Relaxed surfaces of Sc2N (P-3m1)

Miller indices refer to the conventional cell with roughly a = 3.2 Å, c = 5.4 Å. A slab's termination, or an adsorbate's site, needn't be the most stable one. Unless it was free, the lattice is the bulk crystal's, which may come from another functional.

A (0001) slab (2 N and 4 Sc atoms), relaxed in r2SCAN:
6
Lattice="3.221 0 0 -1.6105 2.7895 0 0 0 22.7245" pbc="T T F"
Sc 1.611 0.93 7.495
N 0 0 8.662
Sc 0 1.86 9.931
Sc 1.611 0.93 12.794
N 0 0 14.063
Sc 0 1.86 15.229

A (01-13) slab (14 N and 28 Sc atoms), relaxed in r2SCAN:
42
Lattice="3.221 0 0 0 19.8996 0 0 0 28.0196" pbc="T T F"
Sc 1.611 1.421 7.664
N 0 0.019 8.128
Sc 1.611 18.555 8.655
Sc 0 3.794 9.05
N 1.611 2.391 9.567
Sc 0 0.933 10.184
Sc 1.611 6.183 10.521
Sc 0 15.941 10.465
N 0 4.777 11.026
N 1.611 14.507 11
Sc 0 13.155 11.507
Sc 1.611 3.322 11.609
Sc 1.611 18.315 11.916
Sc 0 8.61 11.996
N 1.611 7.173 12.484
N 0 16.88 12.451
Sc 1.611 15.447 13.036
Sc 0 5.696 13.065
Sc 0 0.78 13.477
Sc 1.611 10.93 13.552
N 0 9.492 14.017
N 1.611 19.227 14.003
Sc 1.611 8.04 14.543
Sc 0 17.79 14.467
Sc 1.611 3.124 14.955
Sc 0 13.273 14.983
N 0 1.647 15.536
N 1.611 11.84 15.568
Sc 1.611 0.209 16.024
Sc 0 10.405 16.104
Sc 0 5.498 16.411
Sc 1.611 15.565 16.513
N 1.611 4.043 16.994
N 0 14.213 17.019
Sc 0 2.637 17.499
Sc 1.611 12.779 17.554
Sc 1.611 7.887 17.836
N 0 6.429 18.452
Sc 1.611 5.026 18.97
Sc 0 10.165 19.365
N 1.611 8.801 19.891
Sc 0 7.399 20.356

A (01-12) slab (12 N and 24 Sc atoms), relaxed in r2SCAN:
36
Lattice="3.221 0 0 0 15.5039 0 0 0 26.987" pbc="T T F"
Sc 1.611 1.516 7.625
N 0 0.041 7.821
Sc 1.611 14.106 8.088
Sc 0 11.148 9.364
Sc 0 3.618 9.457
N 1.611 9.632 9.625
N 1.611 2.117 9.671
Sc 0 8.21 9.858
Sc 0 0.558 9.999
Sc 1.611 13.199 11.234
Sc 1.611 5.594 11.416
N 0 11.69 11.487
N 0 4.095 11.611
Sc 1.611 10.168 11.792
Sc 1.611 2.576 11.86
Sc 0 15.239 13.184
Sc 0 7.59 13.321
N 1.611 13.714 13.414
N 1.611 6.084 13.572
Sc 0 12.208 13.666
Sc 0 4.559 13.802
Sc 1.611 1.718 15.126
Sc 1.611 9.63 15.195
N 0 0.2 15.375
N 0 8.108 15.5
Sc 1.611 14.204 15.57
Sc 1.611 6.599 15.753
Sc 0 3.737 16.987
Sc 0 11.588 17.128
N 1.611 2.178 17.315
N 1.611 10.167 17.361
Sc 0 0.677 17.529
Sc 0 8.651 17.623
Sc 1.611 5.692 18.898
N 0 4.254 19.165
Sc 1.611 2.779 19.361

A (01-11) slab (10 N and 20 Sc atoms), relaxed in r2SCAN:
30
Lattice="3.221 0 0 0 12.1242 0 0 0 25.3336" pbc="T T F"
Sc 1.611 5.816 7.566
Sc 0 11.878 7.566
N 1.611 1.167 7.79
N 0 7.229 7.79
Sc 0 2.691 7.998
Sc 1.611 8.753 7.998
Sc 1.611 1.006 10
Sc 0 7.068 10
N 0 2.541 10.194
N 1.611 8.603 10.194
Sc 1.611 4.048 10.422
Sc 0 10.11 10.422
Sc 0 2.347 12.415
Sc 1.611 8.409 12.415
N 1.611 3.851 12.667
N 0 9.913 12.667
Sc 0 5.354 12.918
Sc 1.611 11.416 12.918
Sc 1.611 3.654 14.911
Sc 0 9.716 14.911
N 0 5.161 15.14
N 1.611 11.223 15.14
Sc 0 0.633 15.334
Sc 1.611 6.695 15.334
Sc 0 5.011 17.336
Sc 1.611 11.073 17.336
N 0 0.473 17.544
N 1.611 6.535 17.544
Sc 1.611 1.885 17.768
Sc 0 7.947 17.768
